Relaxed structures from a DFT study of an N dangling bond (backed by two Si) near the interface of Si3N4 on the polar faces of Al0.25Ga0.75N

They can include metastable forms and reference structures, such as a clean host or a free molecule. Learned potentials proposed many of the starting structures, and made any amorphous part.

A reaction's end (Al20Ga55H20N146Si50, net moment 1 μB), relaxed in HSE06:
291
Lattice="11.4786 0 0 -0.4415 11.4701 0 -0.3003 -0.2072 23.7841" pbc="T T T"
H 7.299 10.314 0.018
N 10.198 1.204 0.469
N 0.04 6.634 0.532
N 9.174 4.412 0.676
N 6.991 1.982 0.799
N 3.831 2.716 0.83
N 0.751 3.524 0.834
N 6.088 5.029 0.766
N 2.124 8.902 0.844
N 10.563 9.683 0.827
N 4.305 11.077 0.767
N 8.305 7.375 0.919
N 5.244 8.043 0.915
N 1.636 0.417 0.955
N 3.1 5.808 0.962
N 7.472 10.422 1.005
Ga 8.744 2.5 1.24
Ga 10.141 7.86 1.333
Al 9.252 10.972 1.318
Ga 6.539 0.275 1.42
Ga 3.363 0.894 1.433
Al 0.406 1.68 1.353
Ga 5.687 3.192 1.396
Ga 10.952 4.875 1.392
Ga 7.834 5.575 1.442
Ga 1.788 7.053 1.373
Al 0.839 10.191 1.423
Ga 2.579 4.096 1.456
Al 4.763 6.27 1.455
Ga 6.988 8.633 1.545
Ga 3.901 9.331 1.494
N 8.793 2.516 3.25
N 9.228 10.938 3.235
N 0.358 1.757 3.27
N 10.964 4.848 3.305
N 10.103 7.842 3.293
N 0.861 10.077 3.33
N 6.528 0.205 3.369
N 3.494 0.955 3.38
N 5.662 3.322 3.355
N 2.576 4.055 3.403
N 7.826 5.548 3.365
N 4.827 6.33 3.374
N 1.733 7.114 3.37
N 3.898 9.322 3.42
N 6.949 8.614 3.452
Ga 1.687 0.448 3.915
Ga 10.099 1.243 3.94
Ga 6.999 2.013 3.926
Ga 9.203 4.287 3.948
Al 3.041 5.83 3.918
Ga 10.547 9.648 3.932
Ga 3.904 2.755 3.986
Ga 0.803 3.521 3.962
Al 6.089 5.056 3.973
Ga -0.033 6.609 3.991
Ga 8.332 7.342 3.977
Al 5.216 8.079 4.014
Al 2.139 8.855 3.998
Ga 7.455 10.436 3.969
Ga 4.345 11.144 4.034
N 3 5.843 5.846
N 1.695 0.46 5.889
N 10.099 1.226 5.892
N 6.99 1.957 5.899
N 3.896 2.748 5.928
N 0.776 3.543 5.917
N 9.252 4.298 5.898
N 6.108 5.042 5.858
N -0.031 6.559 5.94
N 8.337 7.359 5.913
N 5.194 8.129 5.893
N 2.165 8.852 5.899
N 10.537 9.651 5.884
N 7.425 10.454 5.921
N 4.369 11.129 5.984
Al 6.549 0.212 6.53
Ga 8.764 2.496 6.513
Ga 5.67 3.257 6.53
Ga 2.571 4.051 6.517
Al 10.983 4.801 6.519
Ga 7.875 5.556 6.496
Ga 4.775 6.319 6.513
Al 1.723 7.093 6.49
Ga 10.114 7.873 6.534
Ga 6.977 8.643 6.504
Al 3.896 9.364 6.523
Ga 0.833 10.147 6.55
Ga 9.213 10.917 6.545
Ga 3.453 0.963 6.564
Ga 0.386 1.736 6.555
N 6.538 0.212 8.434
N 10.991 4.79 8.413
N 7.829 5.55 8.431
N 1.726 7.093 8.38
N 6.948 8.623 8.448
N 3.924 9.326 8.413
N 3.422 0.998 8.527
N 0.419 1.699 8.524
N 8.762 2.497 8.456
N 5.634 3.281 8.488
N 2.615 4.006 8.476
N 4.829 6.313 8.473
N 10.107 7.908 8.475
N 0.847 10.191 8.525
N 9.214 10.914 8.498
Ga 9.202 4.307 9.026
Al 6.108 5.03 9.048
Ga -0.038 6.598 9.026
Ga 8.315 7.356 9.015
Al 5.224 8.087 9.027
Ga 10.096 1.235 9.117
Ga 6.983 1.995 9.088
Al 3.899 2.755 9.098
Ga 0.845 3.516 9.121
Ga 3.023 5.812 9.087
Ga 2.155 8.855 9.108
Ga 7.429 10.406 9.084
Ga 4.311 11.131 9.063
Al 1.715 0.456 9.176
Ga 10.56 9.69 9.192
N 9.198 4.308 10.95
N 6.13 4.996 10.942
N 8.344 7.376 10.924
N 5.213 8.081 10.915
N 3.904 2.76 10.998
N 2.967 5.839 11.034
N -0.018 6.634 10.951
N 7.432 10.406 11.047
N 4.264 11.042 11.004
N 1.682 0.457 11.106
N 10.078 1.294 11.063
N 7.038 1.974 11.057
N 0.825 3.506 11.103
N 2.177 8.802 11.076
N 10.557 9.748 11.212
Ga 10.971 4.856 11.527
Ga 6.466 0.161 11.59
Al 8.785 2.574 11.572
Ga 5.671 3.224 11.624
Ga 7.864 5.613 11.578
Ga 4.784 6.266 11.553
Ga 10.1 7.892 11.604
Ga 6.984 8.59 11.564
Al 3.926 9.259 11.6
Ga 3.478 0.965 11.706
Al 0.36 1.735 11.681
Al 1.669 7.066 11.674
Ga 2.602 4.053 11.768
Ga 9.133 11.024 11.751
Ga 0.943 10.114 11.863
H 3.742 1.124 13.29
H 0.279 1.7 13.271
N 6.098 0.012 13.422
N 8.913 2.941 13.377
N 10.804 5.158 13.465
N 8.079 5.757 13.492
N 5.003 6.094 13.451
N 1.389 7.145 13.547
N 9.993 7.783 13.494
N 6.976 8.263 13.45
N 2.948 4.255 13.649
N 4.053 8.678 13.554
N 5.574 3.134 13.727
N 9.02 -0.001 13.805
N 1.575 9.827 13.81
H 6.546 3.385 13.938
H -0.025 4.472 13.877
Si 9.145 4.55 13.93
H 4.26 9.61 13.945
Si 8.393 7.397 14.005
Si 5.484 7.604 14.04
Si -0.214 6.811 14.116
Si 4.549 4.642 14.208
Si 2.376 8.339 14.31
Si 5.605 1.344 14.447
H 9.322 10.986 14.359
Si 6.955 11.187 14.488
Si 8.834 1.72 14.553
N 7.26 1.381 15.148
Si 2.197 3.854 15.11
Si 0.909 10.616 15.1
N 0.556 3.437 15.179
N 1.548 0.821 15.363
N 10.685 10.679 15.512
N 9.167 4.314 15.603
N 10.097 1.845 15.748
N 3.4 2.728 15.703
N 8.459 7.85 15.71
N 4.666 0.462 15.771
N 5.681 7.65 15.752
N 6.588 10.174 15.787
N 4.691 4.838 15.941
N -0.396 6.776 15.867
N 2.796 8.043 16.005
Si -0.073 0.842 16.105
Si 3.041 1.172 16.147
Si 10.562 3.459 16.07
H 8.996 5.116 16.194
N 1.928 5.238 16.236
Si 7.029 8.585 16.288
Si 9.803 7.586 16.745
Si 4.363 7.927 16.743
N 1.284 10.04 16.741
Si 4.542 3.35 16.843
Si 5.27 10.862 16.776
H 6.414 2.053 16.921
Si 3.424 5.391 17.046
Si 0.475 5.739 17.004
Si -0.372 10.224 17.133
Si 2.501 9.166 17.439
N 4.236 9.574 17.372
N 11.023 4.234 17.497
N 5.695 2.365 17.579
H 6.803 6.057 17.705
N -0.148 0.34 17.84
N 2.594 1.359 17.787
N 10.302 8.93 17.772
N 9.392 6.449 17.948
N 4.037 6.7 17.946
N 6.84 0.123 18.03
N 7.077 8.771 18.003
N 3.491 4.006 18.053
H 2.024 0.628 18.183
N 0.599 6.744 18.435
H 8.712 2.157 18.575
Si 7.926 6.007 18.656
Si 7.367 10.365 18.725
Si 2.67 2.734 18.794
Si 10.044 3.902 18.935
Si 5.904 1.286 19.008
N 9.637 2.219 18.987
N 8.346 4.444 19.212
Si 10.564 6.522 19.227
N 2.103 8.849 19.176
Si 10.363 0.696 19.264
N 8.977 10.682 19.34
Si 10.109 9.307 19.474
Si 6.497 8.132 19.567
Si 4.265 6.285 19.667
N 4.978 -0.056 19.808
N 1.297 3.039 19.821
Si 1.597 7.27 19.781
N 10.925 4.992 19.948
N 3.809 2.302 19.98
N 5.415 4.913 20.028
N 2.557 5.867 20.125
N 7.493 6.872 20.107
N 4.888 7.933 20.111
N 6.392 2.494 20.224
N 9.893 7.788 20.165
N 6.639 9.76 20.166
Si 7.094 4.068 20.3
N 2.137 0.326 20.355
N -0.027 9.899 20.425
Si 1.716 10.07 20.415
Si 1.124 4.666 20.47
Si 4.888 3.374 20.613
Si 4.781 9.749 20.646
Si 3.769 0.738 20.652
Si 1.126 1.606 20.902
H -0.387 10.71 20.944
N 10.987 0.941 20.992
Si 8.691 7.387 21.319
H 0.145 8.227 21.344
N 0.692 7.369 21.395
N 3.139 9.896 21.51
Si 7.26 10.099 21.765
N 8.372 0.283 22.014
N 7.341 4.331 22.037
N 0.773 4.833 22.184
N 9.54 6.038 22.213
N 8.199 8.753 22.176
N 5.529 10.154 22.249
H 7.566 0.833 22.328
N 4.064 0.944 22.329
N 4.504 3.647 22.269
Si 9.81 1.259 22.372
N 1.664 2.301 22.391
N 10.105 3.04 22.379
H 5.455 6.142 22.396
Si -0.171 6.243 22.491
Si 8.954 4.412 22.688
Si 5.757 4.753 22.796
Si 4.05 10.831 22.801
Si 3.418 2.415 22.893
Si 0.366 3.353 22.895
H 1.891 8.683 23.609
H 10.215 9.459 23.589
H 7.952 7.329 23.693
H 4.974 7.886 23.68
